Relaxed structures: I-42d CuBS2(101) on Ia-3 Gd2O3(110)

3 cells of CuBS2(101) on 1 of Gd2O3(110), with [1-3-1] along [1-1-1]; the film is strained by +4.1% and +1.6% in the plane and −1.9% along its normal. The learned potential PET-MAD placed the film on the substrate, for up to three pairs of terminations. DFT then relaxed up to 6 Å on each side of the interface, with the rest of the substrate held and the rest of the film rigid, and the same atoms of each slab alone.

The interface (30 B, 30 Cu, 40 Gd, 60 O and 60 S atoms), relaxed in r2SCAN+rVV10:
220
Lattice="9.281 0 0 -3.0936 8.7502 0 0 0 51.84" pbc="T T F"
O 5.227 0.868 6.519
Gd 1.771 5.185 6.59
O 3.972 5.198 6.637
O 5.501 8.121 6.558
O -0.416 5.6 6.749
Gd 4.447 2.975 6.785
Gd -1.784 7.336 6.789
Gd 7.387 1.198 6.941
O 2.098 3.131 6.862
O 6.569 3.303 6.924
Gd 4.451 6.703 8.137
O -0.764 8.646 8.117
O 2.084 6.516 8.259
O -0.491 2.303 8.41
Gd -1.507 4.33 8.374
Gd 1.518 8.736 8.438
O 6.686 6.398 8.546
Gd 1.705 2.024 8.719
O 6.862 0.111 8.784
O 4.056 2.179 8.785
Gd -1.333 7.495 10.141
O 6.68 3.291 10.182
O 4.108 5.671 10.159
Gd 7.919 1.392 10.347
O -0.475 5.331 10.27
O 2.074 3.516 10.418
Gd 1.743 5.739 10.356
O 0.865 0.794 10.519
O 0.834 7.917 10.503
Gd 4.456 3.443 10.578
Gd 7.54 4.512 11.949
O 3.95 8.743 11.867
O -2.355 6.801 11.962
O 3.833 1.873 12.092
Gd 1.547 2.188 12.187
Gd 4.641 6.563 12.187
O -0.739 2.502 12.281
O 2.355 6.324 12.412
Gd 1.741 8.613 12.424
O 5.331 4.383 12.506
Gd 7.928 0.957 13.844
O 2.238 3.554 13.915
O -0.856 5.189 13.928
O 1.01 0.875 14.009
Gd 4.447 3.007 14.081
Gd -1.741 7.382 14.081
O 5.699 1.107 14.247
O 5.177 7.485 14.234
O 0.489 7.807 14.153
Gd 1.353 5.606 14.319
Gd 1.353 2.325 15.738
O 5.448 4.3 15.656
O 8.271 2.14 15.751
O 2.605 6.7 15.881
Gd 4.641 0 15.976
Gd -1.547 4.375 15.976
O 3.582 2.05 16.07
Gd 4.835 6.426 16.213
O -2.083 6.61 16.201
O 0.739 4.45 16.295
Gd 4.835 3.144 17.633
O 1.01 1.265 17.717
O 0.489 7.643 17.704
O 5.699 0.943 17.798
Gd 7.928 1.368 17.87
Gd 1.741 5.743 17.87
O 5.177 7.875 17.942
O 7.043 3.562 18.023
O 3.95 5.196 18.036
Gd -1.741 7.794 18.108
O 0.857 4.345 19.423
Gd 4.436 0.124 19.575
O 3.872 2.424 19.588
O 6.939 6.264 19.704
Gd 4.656 6.568 19.747
Gd 1.538 2.149 19.777
O 2.372 6.89 19.825
O 8.509 1.923 19.99
Gd -1.35 4.241 19.987
O -0.853 8.737 20.02
Gd 1.777 5.308 21.386
O 4.129 5.207 21.492
O 5.291 7.923 21.559
Gd 4.396 3.017 21.685
O 6.668 3.431 21.72
Gd -1.716 7.378 21.731
O 5.26 0.872 21.756
O 2.093 3.051 21.779
O -0.435 5.462 21.812
Gd 7.526 1.239 21.892
O 2.534 0.198 22.885
O 2.26 6.758 22.96
O -0.412 2.363 23.153
Gd 4.513 6.597 23.232
Gd -1.48 4.349 23.423
O 6.622 6.129 23.362
Gd 1.611 1.984 23.722
Gd 1.485 8.557 23.654
O 3.382 3.442 24.057
O 6.979 0.11 24.162
S 5.69 2.985 25.179
S -2.887 8.73 25.209
B 7.617 0.135 25.339
B 3.894 3.416 25.273
S 0.999 5.786 25.368
S 3.136 0.423 26.023
S 4.13 6.289 25.996
S -0.781 3.469 26.193
B -0.459 5.32 26.381
B 2.525 5.568 26.619
B -1.577 8.45 26.612
B 6.765 2.71 26.734
S 2.823 3.66 26.855
S 6.853 0.773 26.968
S -1.683 6.496 27
Cu 1.664 8.737 27.536
Cu 0.836 2.782 27.628
Cu 5.593 5.748 27.605
S 0.928 0.638 28.227
S 1.932 6.529 28.219
S 6.071 3.606 28.258
Cu -0.264 5.996 28.673
Cu 8.067 0.162 28.788
Cu 3.908 3.08 28.768
S 3.904 0.912 29.467
S -0.208 3.822 29.473
S 4.899 6.759 29.489
B 2.008 0.431 29.81
B 7.153 3.346 29.826
B 3.002 6.271 29.813
S 7.001 1.439 30.347
S 2.877 4.356 30.347
S -1.248 7.273 30.347
B 5.257 0.643 30.874
B 1.132 3.56 30.874
B 6.288 6.477 30.874
S 1.29 1.605 31.205
S 6.446 4.522 31.205
S 2.321 7.439 31.205
Cu 8.538 0.84 31.915
Cu 4.413 3.757 31.915
Cu 0.288 6.673 31.915
S 4.671 1.551 32.483
S 0.546 4.468 32.483
S 5.702 7.384 32.483
Cu 2.509 1.06 33.053
Cu 7.665 3.976 33.053
Cu 3.541 6.893 33.053
S 7.62 1.806 33.763
S 3.495 4.722 33.763
S -0.63 7.639 33.763
B 5.722 1.302 34.092
B 1.597 4.218 34.092
B 6.753 7.135 34.092
S 1.432 2.313 34.62
S 6.588 5.23 34.62
S 2.463 8.146 34.62
B -0.313 1.517 35.147
B 4.843 4.434 35.147
B 0.718 7.35 35.147
S 5.001 2.479 35.478
S 0.877 5.396 35.478
S 6.033 8.312 35.478
Cu 2.968 1.713 36.188
Cu -1.157 4.63 36.188
Cu 3.999 7.547 36.188
S 8.382 2.424 36.756
S 4.257 5.341 36.756
S 0.132 8.258 36.756
Cu 6.221 1.933 37.325
Cu 2.096 4.85 37.325
Cu -2.029 7.766 37.325
S 2.05 2.679 38.035
S 7.206 5.596 38.035
S 3.081 8.513 38.035
B 0.152 2.175 38.365
B 5.308 5.092 38.365
B 1.184 8.008 38.365
S -0.013 0.27 38.893
S 5.143 3.186 38.893
S 1.018 6.103 38.893
B 3.398 2.39 39.419
B -0.727 5.307 39.419
B 4.43 8.224 39.419
S 3.557 0.436 39.75
S -0.568 3.352 39.75
S 4.588 6.269 39.75
Cu 6.68 2.587 40.46
Cu 2.555 5.503 40.46
Cu -1.57 8.42 40.46
S 6.961 0.405 41.028
S 2.836 3.322 41.028
S -1.289 6.239 41.028
Cu 0.675 2.869 41.589
Cu 5.831 5.786 41.589
Cu 1.706 8.703 41.589
S 0.642 0.7 42.291
S 5.798 3.616 42.291
S 1.673 6.533 42.291
B 8.042 0.182 42.627
B 3.917 3.099 42.627
B -0.208 6.016 42.627
S 3.766 1.206 43.171
S -0.359 4.122 43.171
S 4.797 7.039 43.171
B 1.976 0.471 43.719
B 7.132 3.388 43.719
B 3.007 6.305 43.719
S 7.255 1.391 43.994
S 3.13 4.307 43.994
S -0.995 7.224 43.994
Cu 5.344 0.286 44.442
Cu 1.219 3.203 44.442
Cu 6.375 6.119 44.442
Cu -0.36 1.314 45.281
Cu 4.796 4.23 45.281
Cu 0.671 7.147 45.281
S 1.725 1.234 45.446
S 6.881 4.151 45.446
S 2.756 7.067 45.446

The strained slab of I-42d CuBS2(101) alone (30 B, 30 Cu and 60 S atoms), relaxed in r2SCAN+rVV10:
120
Lattice="9.281 0 0 -3.0936 8.7502 0 0 0 33.6" pbc="T T F"
S 5.272 2.884 6.739
S 1.147 5.801 6.739
S -2.978 8.718 6.739
S 3.232 0.536 7.354
S -0.893 3.453 7.354
S 4.263 6.369 7.354
B 3.706 2.355 7.589
B -0.419 5.272 7.589
B 4.737 8.189 7.589
B 6.68 2.766 8.007
B 2.555 5.683 8.007
B -1.57 8.6 8.007
S 6.743 0.694 8.363
S 2.618 3.61 8.363
S -1.506 6.527 8.363
Cu 0.592 2.862 8.998
Cu 5.748 5.779 8.998
Cu 1.623 8.695 8.999
S 0.933 0.684 9.64
S 6.089 3.601 9.64
S 1.964 6.518 9.64
Cu 8.027 0.162 10.131
Cu 3.902 3.079 10.131
Cu -0.222 5.995 10.131
S 3.896 0.917 10.891
S -0.229 3.834 10.891
S 4.927 6.751 10.891
B 2.001 0.443 11.228
B 7.157 3.36 11.228
B 3.032 6.277 11.228
S 7.008 1.445 11.757
S 2.883 4.362 11.757
S -1.242 7.278 11.757
B 5.264 0.649 12.284
B 1.139 3.566 12.284
B 6.295 6.482 12.284
S 1.297 1.611 12.615
S 6.453 4.528 12.615
S 2.328 7.444 12.615
Cu 8.545 0.845 13.325
Cu 4.42 3.762 13.325
Cu 0.295 6.679 13.325
S 4.677 1.556 13.893
S 0.552 4.473 13.893
S 5.709 7.39 13.893
Cu 2.516 1.065 14.463
Cu 7.672 3.982 14.463
Cu 3.547 6.898 14.463
S 7.626 1.811 15.173
S 3.501 4.728 15.173
S -0.623 7.645 15.173
B 5.729 1.307 15.502
B 1.604 4.224 15.502
B -2.521 7.14 15.502
S 1.438 2.318 16.03
S 6.594 5.235 16.03
S 2.47 8.152 16.03
B -0.306 1.522 16.556
B 4.85 4.439 16.556
B 0.725 7.356 16.556
S 5.008 2.484 16.888
S 0.883 5.401 16.888
S 6.039 8.318 16.888
Cu 2.975 1.719 17.598
Cu -1.15 4.635 17.598
Cu 4.006 7.552 17.598
S 8.389 2.43 18.166
S 4.264 5.346 18.166
S 0.139 8.263 18.166
Cu 6.227 1.938 18.735
Cu 2.102 4.855 18.735
Cu -2.022 7.772 18.735
S 2.057 2.685 19.445
S 7.213 5.601 19.445
S 3.088 8.518 19.445
B 0.159 2.18 19.775
B 5.315 5.097 19.775
B 1.19 8.014 19.775
S -0.006 0.275 20.303
S 5.15 3.192 20.303
S 1.025 6.109 20.303
B 3.405 2.396 20.829
B -0.72 5.312 20.829
B 4.436 8.229 20.829
S 3.563 0.441 21.16
S -0.562 3.358 21.16
S 4.594 6.275 21.16
Cu 6.686 2.592 21.87
Cu 2.561 5.509 21.87
Cu -1.564 8.425 21.87
S 6.968 0.411 22.438
S 2.843 3.328 22.438
S -1.282 6.244 22.438
Cu 0.682 2.875 22.999
Cu 5.838 5.792 22.999
Cu 1.713 8.708 22.999
S 0.648 0.705 23.701
S 5.805 3.622 23.701
S 1.68 6.539 23.701
B 8.049 0.188 24.037
B 3.924 3.104 24.037
B -0.201 6.021 24.037
S 3.773 1.211 24.581
S -0.352 4.128 24.581
S 4.804 7.045 24.581
B 1.983 0.477 25.129
B 7.139 3.393 25.129
B 3.014 6.31 25.129
S 7.261 1.396 25.404
S 3.137 4.313 25.404
S -0.988 7.23 25.404
Cu 5.351 0.291 25.852
Cu 1.226 3.208 25.852
Cu 6.382 6.125 25.852
Cu -0.353 1.319 26.691
Cu 4.803 4.236 26.691
Cu 0.678 7.153 26.691
S 1.731 1.239 26.856
S 6.887 4.156 26.856
S 2.762 7.073 26.856

The interface (30 B, 30 Cu, 40 Gd, 60 O and 60 S atoms), relaxed in r2SCAN+rVV10:
220
Lattice="9.281 0 0 -3.0936 8.7502 0 0 0 53.76" pbc="T T F"
O 3.855 2.333 7.436
O 0.876 4.303 7.37
Gd 4.344 0.209 7.57
O 6.716 5.975 7.601
O 2.48 7.079 7.65
Gd 1.564 2.264 7.745
Gd 4.66 6.597 7.76
O -0.645 2.017 7.942
Gd -1.237 4.229 7.906
O 2.286 0.023 7.971
Gd 1.751 5.41 9.064
O 4.087 5.288 9.341
O 5.312 7.934 9.277
O 5.322 0.85 9.352
Gd 4.469 3.035 9.445
Gd -1.749 7.345 9.354
O 2.132 3.162 9.645
O 6.683 3.417 9.576
O -0.466 5.474 9.589
Gd 7.563 1.28 9.676
O -0.739 8.64 10.989
O 2.097 6.539 11.068
Gd 4.433 6.73 11.114
O -0.471 2.337 11.246
Gd 4.632 0 11.339
Gd -1.538 4.38 11.328
O 6.663 6.421 11.388
O 6.93 0.077 11.646
Gd 1.75 2.035 11.553
O 4.095 2.215 11.562
Gd -1.353 7.519 12.928
O 6.676 3.268 12.999
O 4.104 5.64 13.012
O -0.489 5.319 13.093
Gd 7.928 1.368 13.165
O 2.084 3.5 13.237
Gd 1.741 5.743 13.165
O 0.856 0.821 13.331
O 0.856 7.937 13.318
Gd 4.447 3.418 13.403
O 3.95 8.743 14.74
Gd 7.54 4.512 14.822
O -2.355 6.801 14.835
O 3.833 1.873 14.965
Gd 1.547 2.188 15.06
Gd 4.641 6.563 15.06
O -0.739 2.502 15.154
O 2.355 6.324 15.285
Gd 1.741 8.613 15.297
O 5.331 4.383 15.379
Gd 7.928 0.957 16.716
O 2.238 3.554 16.788
O -0.856 5.189 16.801
O 1.01 0.875 16.882
Gd 4.447 3.007 16.954
Gd -1.741 7.382 16.954
O 0.489 7.807 17.026
O 5.699 1.107 17.12
O 5.177 7.485 17.107
Gd 1.353 5.606 17.192
O 5.448 4.3 18.529
O 8.271 2.14 18.624
Gd 1.353 2.325 18.611
Gd 4.641 0 18.849
Gd -1.547 4.375 18.849
O 2.605 6.7 18.754
O 3.582 2.05 18.943
Gd 4.835 6.426 19.086
O -2.083 6.61 19.073
O 0.739 4.45 19.168
Gd 4.857 3.152 20.537
O 0.986 1.242 20.575
O 0.463 7.641 20.578
O 5.687 0.936 20.691
Gd 7.909 1.371 20.737
Gd 1.752 5.734 20.722
O 7.092 3.59 20.85
O 5.159 7.873 20.802
O 3.946 5.19 20.908
Gd -1.788 7.788 20.96
O 3.725 2.342 22.345
O 0.865 4.37 22.318
Gd 4.397 0.087 22.374
Gd 1.474 2.172 22.604
O 6.874 6.297 22.57
Gd 4.582 6.589 22.699
O 2.318 6.86 22.708
Gd -1.402 4.298 22.839
O 8.552 1.955 22.858
O -0.904 8.729 23.008
O 6.345 3.118 23.728
Gd 1.707 5.302 24.236
O 5.268 8.101 24.213
O 5.241 0.728 24.43
Gd 4.31 2.881 24.406
O 4.054 5.124 24.365
Gd -1.876 7.438 24.455
Gd 7.389 1.314 24.618
O 1.996 3.098 24.638
O -0.534 5.656 24.728
Cu 5.005 5.27 26.038
Cu 1.731 8.514 25.982
Cu 0.926 2.847 26.162
S 0.989 0.588 26.559
S 6.297 3.461 26.552
Cu -0.297 5.88 26.75
S 1.964 6.488 26.684
Cu 8.308 0.026 27.48
Cu 4.273 3.047 27.552
S 3.898 0.837 27.818
S -0.212 3.752 27.826
S 4.896 6.599 27.812
B 1.968 0.358 28.157
B 7.159 3.278 28.193
B 2.944 6.252 28.229
S -1.214 7.091 28.529
S 6.995 1.313 28.649
S 2.842 4.281 28.655
B 5.258 0.539 29.215
B 1.137 3.466 29.212
B 6.342 6.35 29.163
S 1.317 1.512 29.589
S 6.487 4.431 29.592
S 2.317 7.385 29.642
Cu 8.534 0.759 30.22
Cu 4.406 3.707 30.208
Cu 0.243 6.618 30.207
S 4.726 1.522 30.812
S 0.598 4.429 30.814
S 5.781 7.324 30.78
Cu 2.591 1.033 31.383
Cu 7.747 3.95 31.383
Cu 3.622 6.866 31.383
S 7.701 1.779 32.093
S 3.577 4.696 32.093
S -0.548 7.613 32.093
B 5.804 1.275 32.422
B 1.679 4.192 32.422
B -2.446 7.108 32.422
S 1.514 2.286 32.95
S 6.67 5.203 32.95
S 2.545 8.12 32.95
B -0.231 1.49 33.476
B 4.925 4.407 33.476
B 0.8 7.324 33.476
S 5.083 2.452 33.808
S 0.958 5.369 33.808
S 6.114 8.286 33.808
Cu 3.05 1.687 34.518
Cu -1.075 4.603 34.518
Cu 4.081 7.52 34.518
S -0.817 2.398 35.086
S 4.339 5.314 35.086
S 0.214 8.231 35.086
Cu 6.302 1.906 35.655
Cu 2.178 4.823 35.655
Cu -1.947 7.74 35.655
S 2.132 2.653 36.365
S 7.288 5.569 36.365
S 3.163 8.486 36.365
B 0.234 2.148 36.695
B 5.39 5.065 36.695
B 1.265 7.982 36.695
S 0.069 0.243 37.223
S 5.225 3.16 37.223
S 1.1 6.076 37.223
B 3.48 2.364 37.749
B -0.645 5.28 37.749
B 4.511 8.197 37.749
S 3.638 0.409 38.08
S -0.486 3.326 38.08
S 4.67 6.242 38.08
Cu 6.761 2.56 38.79
Cu 2.636 5.477 38.79
Cu -1.488 8.393 38.79
S 7.019 0.354 39.358
S 2.894 3.271 39.358
S -1.231 6.188 39.358
Cu 0.733 2.78 39.928
Cu 5.889 5.697 39.928
Cu 1.764 8.613 39.928
S 0.687 0.609 40.638
S 5.843 3.526 40.638
S 1.718 6.443 40.638
B 8.07 0.105 40.968
B 3.945 3.022 40.968
B -0.18 5.939 40.968
S 3.78 1.116 41.495
S -0.345 4.033 41.495
S 4.811 6.95 41.495
B 2.03 0.329 42.015
B 7.186 3.246 42.015
B 3.061 6.162 42.015
S 7.37 1.308 42.351
S 3.245 4.224 42.351
S -0.88 7.141 42.351
Cu 5.349 0.563 43.101
Cu 1.224 3.48 43.101
Cu 6.38 6.397 43.101
S 1.456 1.254 43.611
S 6.612 4.171 43.611
S 2.487 7.088 43.611
Cu 8.564 0.861 44.233
Cu 4.439 3.777 44.233
Cu 0.314 6.694 44.233
S 4.416 1.615 44.889
S 0.291 4.532 44.889
S 5.447 7.448 44.889
B 2.432 0.972 45.24
B 7.588 3.889 45.24
B 3.463 6.806 45.24
B 5.953 1.008 45.676
B 1.828 3.924 45.676
B -2.297 6.841 45.676
S 7.513 2.052 45.907
S 3.388 4.969 45.907
S -0.736 7.886 45.907
S 1.844 2.259 46.511
S 7 5.175 46.511
S 2.876 8.092 46.511

The strained slab of I-42d CuBS2(101) alone (30 B, 30 Cu and 60 S atoms), relaxed in r2SCAN+rVV10:
120
Lattice="9.281 0 0 -3.0936 8.7502 0 0 0 33.6" pbc="T T F"
S 1.168 0.309 6.742
S 6.324 3.226 6.742
S 2.199 6.143 6.742
Cu 0.384 2.245 6.882
Cu 5.54 5.162 6.882
Cu 1.415 8.078 6.882
Cu 8.396 0.129 7.73
Cu 4.271 3.046 7.729
Cu 0.146 5.962 7.73
S 3.887 0.863 8.19
S -0.238 3.78 8.19
S 4.918 6.697 8.19
B 1.96 0.333 8.47
B 7.116 3.25 8.47
B 2.991 6.167 8.47
S 7.021 1.304 9.004
S 2.897 4.221 9.004
S -1.228 7.137 9.004
B 5.293 0.525 9.56
B 1.168 3.442 9.56
B 6.324 6.358 9.56
S 1.31 1.502 9.907
S 6.466 4.419 9.907
S 2.342 7.335 9.907
Cu 8.547 0.752 10.582
Cu 4.422 3.669 10.582
Cu 0.297 6.586 10.582
S 4.725 1.484 11.159
S 0.6 4.4 11.159
S 5.756 7.317 11.159
Cu 2.579 1.01 11.729
Cu 7.735 3.927 11.729
Cu 3.61 6.844 11.729
S 7.689 1.757 12.439
S 3.564 4.673 12.439
S -0.561 7.59 12.439
B 5.791 1.252 12.769
B 1.666 4.169 12.769
B -2.459 7.086 12.769
S 1.501 2.264 13.297
S 6.657 5.181 13.297
S 2.532 8.097 13.297
B -0.244 1.468 13.823
B 4.912 4.385 13.823
B 0.787 7.301 13.823
S 5.071 2.43 14.154
S 0.946 5.347 14.154
S 6.102 8.263 14.154
Cu 3.037 1.664 14.864
Cu -1.087 4.581 14.864
Cu 4.069 7.498 14.864
S -0.83 2.375 15.432
S 4.326 5.292 15.432
S 0.201 8.209 15.432
Cu 6.29 1.884 16.002
Cu 2.165 4.801 16.002
Cu -1.96 7.717 16.002
S 2.119 2.63 16.712
S 7.275 5.547 16.712
S 3.15 8.463 16.712
B 0.222 2.126 17.042
B 5.378 5.043 17.042
B 1.253 7.959 17.042
S 0.056 0.221 17.569
S 5.212 3.137 17.569
S 1.087 6.054 17.569
B 3.468 2.341 18.096
B -0.657 5.258 18.096
B 4.499 8.175 18.096
S 3.626 0.387 18.427
S -0.499 3.303 18.427
S 4.657 6.22 18.427
Cu 6.749 2.538 19.137
Cu 2.624 5.454 19.137
Cu -1.501 8.371 19.137
S 7.006 0.332 19.705
S 2.881 3.249 19.705
S -1.244 6.165 19.705
Cu 0.72 2.757 20.275
Cu 5.876 5.674 20.275
Cu 1.751 8.591 20.275
S 0.674 0.587 20.985
S 5.83 3.504 20.985
S 1.706 6.42 20.985
B 8.058 0.083 21.314
B 3.933 2.999 21.314
B -0.192 5.916 21.314
S 3.767 1.094 21.842
S -0.358 4.011 21.842
S 4.799 6.927 21.842
B 2.017 0.307 22.362
B 7.174 3.223 22.362
B 3.049 6.14 22.362
S 7.357 1.285 22.698
S 3.232 4.202 22.698
S -0.893 7.119 22.698
Cu 5.336 0.541 23.448
Cu 1.211 3.457 23.448
Cu 6.368 6.374 23.448
S 1.443 1.232 23.957
S 6.599 4.149 23.957
S 2.474 7.065 23.957
Cu 8.551 0.838 24.579
Cu 4.426 3.755 24.579
Cu 0.301 6.672 24.579
S 4.403 1.592 25.236
S 0.278 4.509 25.236
S 5.434 7.426 25.236
B 2.419 0.95 25.587
B 7.575 3.867 25.587
B 3.451 6.783 25.587
B 5.94 0.985 26.022
B 1.816 3.902 26.022
B -2.309 6.819 26.022
S 7.501 2.03 26.254
S 3.376 4.947 26.254
S -0.749 7.863 26.254
S 1.832 2.236 26.857
S 6.988 5.153 26.857
S 2.863 8.07 26.857

The interface (30 B, 30 Cu, 40 Gd, 60 O and 60 S atoms), relaxed in r2SCAN+rVV10:
220
Lattice="9.281 0 0 -3.0936 8.7502 0 0 0 53.76" pbc="T T F"
O 5.227 0.868 7.364
Gd 1.771 5.185 7.436
O 5.501 8.121 7.403
O 3.972 5.198 7.482
Gd 4.447 2.975 7.63
O -0.416 5.6 7.594
Gd -1.784 7.336 7.634
O 2.098 3.131 7.708
Gd 7.387 1.198 7.786
O 6.569 3.303 7.77
Gd 4.451 6.703 8.983
O -0.764 8.646 8.962
O 2.084 6.516 9.104
Gd -1.507 4.33 9.22
O -0.491 2.303 9.255
Gd 1.518 8.736 9.284
O 6.686 6.398 9.391
O 6.862 0.111 9.629
Gd 1.705 2.024 9.564
O 4.056 2.179 9.631
O 6.68 3.291 11.027
O 4.108 5.671 11.004
Gd -1.333 7.495 10.986
O -0.475 5.331 11.116
Gd 7.919 1.392 11.193
Gd 1.743 5.739 11.201
O 2.074 3.516 11.264
O 0.834 7.917 11.349
O 0.865 0.794 11.364
Gd 4.456 3.443 11.423
O 3.95 8.743 12.713
Gd 7.54 4.512 12.795
O -2.355 6.801 12.807
O 3.833 1.873 12.938
Gd 1.547 2.188 13.032
Gd 4.641 6.563 13.032
O -0.739 2.502 13.127
O 2.355 6.324 13.257
Gd 1.741 8.613 13.27
O 5.331 4.383 13.351
Gd 7.928 0.957 14.689
O 2.238 3.554 14.76
O -0.856 5.189 14.773
O 1.01 0.875 14.855
Gd 4.447 3.007 14.927
Gd -1.741 7.382 14.927
O 0.489 7.807 14.998
O 5.699 1.107 15.093
O 5.177 7.485 15.08
Gd 1.353 5.606 15.164
O 5.448 4.3 16.502
O 8.271 2.14 16.596
Gd 1.353 2.325 16.584
O 2.605 6.7 16.727
Gd 4.641 0 16.821
Gd -1.547 4.375 16.821
O 3.582 2.05 16.916
O -2.083 6.61 17.046
O 0.739 4.45 17.14
Gd 4.835 6.426 17.059
Gd 4.835 3.144 18.478
O 0.489 7.643 18.549
O 5.699 0.943 18.644
O 1.01 1.265 18.562
Gd 7.928 1.368 18.715
Gd 1.741 5.743 18.715
O 5.177 7.875 18.787
O 7.043 3.562 18.869
O 3.95 5.196 18.882
Gd -1.741 7.794 18.953
O 0.87 4.368 20.322
Gd 4.427 0.139 20.361
O 3.823 2.422 20.372
O 6.923 6.242 20.543
Gd 4.643 6.587 20.602
Gd 1.549 2.154 20.654
O 2.351 6.889 20.71
O 8.536 1.953 20.807
Gd -1.328 4.243 20.831
O -0.883 8.716 20.867
O 5.394 0.878 22.301
Gd 1.754 5.346 22.286
O 4.091 5.307 22.419
O 5.345 7.907 22.39
Gd 4.485 3.079 22.457
O 6.727 3.474 22.628
Gd -1.736 7.381 22.564
O 2.2 3.156 22.659
O -0.481 5.488 22.696
Gd 7.639 1.25 22.759
O 2.465 0.205 23.609
O -0.215 2.455 23.917
Gd 4.685 0.114 24.239
O 1.996 6.615 24.176
Gd 4.425 6.731 24.154
Gd -1.465 4.355 24.304
Gd 1.84 2.001 24.527
O 4.166 2.305 24.557
O 6.601 6.219 24.585
O 6.938 0.095 24.674
Cu 4.342 3.556 25.895
Cu 1.121 6.468 25.885
Cu 8.123 0.417 26.132
S -0.079 8.434 26.514
S 8.144 2.665 26.576
S 4.123 5.535 26.619
Cu 6.395 6.115 26.68
Cu 5.005 0.218 27.466
Cu 0.851 3.172 27.473
S 6.318 8.244 27.73
S 5.303 2.424 27.808
S 1.206 5.352 27.789
B -1.031 8.669 28.109
B 7.212 2.909 28.173
B 3.159 5.74 28.193
S 7.306 4.917 28.516
S 2.223 1.891 28.578
S 3.267 7.703 28.622
B -0.25 5.634 29.139
B 3.95 2.691 29.178
B 4.983 8.514 29.16
S -0.384 7.549 29.549
S 7.889 1.716 29.569
S 3.786 4.602 29.601
Cu 0.686 2.455 30.166
Cu 5.851 5.378 30.187
Cu 1.697 8.276 30.172
S 0.325 4.65 30.745
S 4.471 1.711 30.779
S 5.516 7.557 30.773
Cu 6.61 2.199 31.346
Cu 2.485 5.115 31.346
Cu -1.64 8.032 31.346
S 1.5 1.453 32.057
S 6.656 4.369 32.057
S 2.531 7.286 32.057
B 3.398 1.957 32.386
B -0.727 4.873 32.386
B 4.429 7.79 32.386
S 7.688 0.946 32.914
S 3.563 3.862 32.914
S -0.562 6.779 32.914
B 0.151 1.741 33.44
B 5.308 4.658 33.44
B 1.183 7.575 33.44
S 4.118 0.779 33.772
S -0.007 3.696 33.772
S 5.149 6.613 33.772
Cu 6.151 1.545 34.481
Cu 2.026 4.462 34.481
Cu -2.099 7.379 34.481
S 0.738 0.834 35.05
S 5.894 3.751 35.05
S 1.769 6.668 35.05
Cu 2.899 1.325 35.619
Cu -1.226 4.242 35.619
Cu 3.93 7.159 35.619
S 7.07 0.579 36.329
S 2.945 3.496 36.329
S -1.18 6.413 36.329
B -0.314 1.083 36.659
B 4.842 4 36.659
B 0.718 6.917 36.659
S 3.976 0.072 37.187
S -0.148 2.989 37.187
S 5.008 5.905 37.187
B 5.721 0.868 37.713
B 1.596 3.785 37.713
B 6.752 6.702 37.713
S 5.563 2.823 38.044
S 1.438 5.739 38.044
S -2.687 8.656 38.044
Cu 2.44 0.672 38.754
Cu 7.596 3.588 38.754
Cu 3.471 6.505 38.754
S 2.183 2.877 39.322
S -1.942 5.794 39.322
S 3.214 8.711 39.322
Cu 8.469 0.452 39.892
Cu 4.344 3.369 39.892
Cu 0.219 6.285 39.892
S -0.767 2.623 40.602
S 4.389 5.539 40.602
S 0.265 8.456 40.602
B 5.256 0.21 40.932
B 1.131 3.127 40.932
B 6.287 6.043 40.932
S 5.421 2.115 41.459
S 1.297 5.032 41.459
S 6.453 7.949 41.459
B 7.171 2.903 41.979
B 3.046 5.819 41.979
B -1.079 8.736 41.979
S 1.831 1.924 42.315
S 6.988 4.841 42.315
S 2.863 7.757 42.315
Cu 3.852 2.668 43.065
Cu -0.272 5.585 43.065
Cu 4.884 8.502 43.065
S 7.746 1.978 43.575
S 3.621 4.894 43.575
S -0.504 7.811 43.575
Cu 0.637 2.371 44.197
Cu 5.794 5.288 44.197
Cu 1.669 8.205 44.197
S 4.785 1.617 44.853
S 0.661 4.534 44.853
S 5.817 7.45 44.853
B 6.769 2.259 45.204
B 2.644 5.176 45.204
B -1.48 8.093 45.204
B 3.248 2.224 45.64
B -0.877 5.141 45.64
B 4.28 8.057 45.64
S 1.688 1.179 45.871
S 6.844 4.096 45.871
S 2.719 7.013 45.871
S 7.357 0.973 46.474
S 3.232 3.89 46.474
S -0.893 6.807 46.474
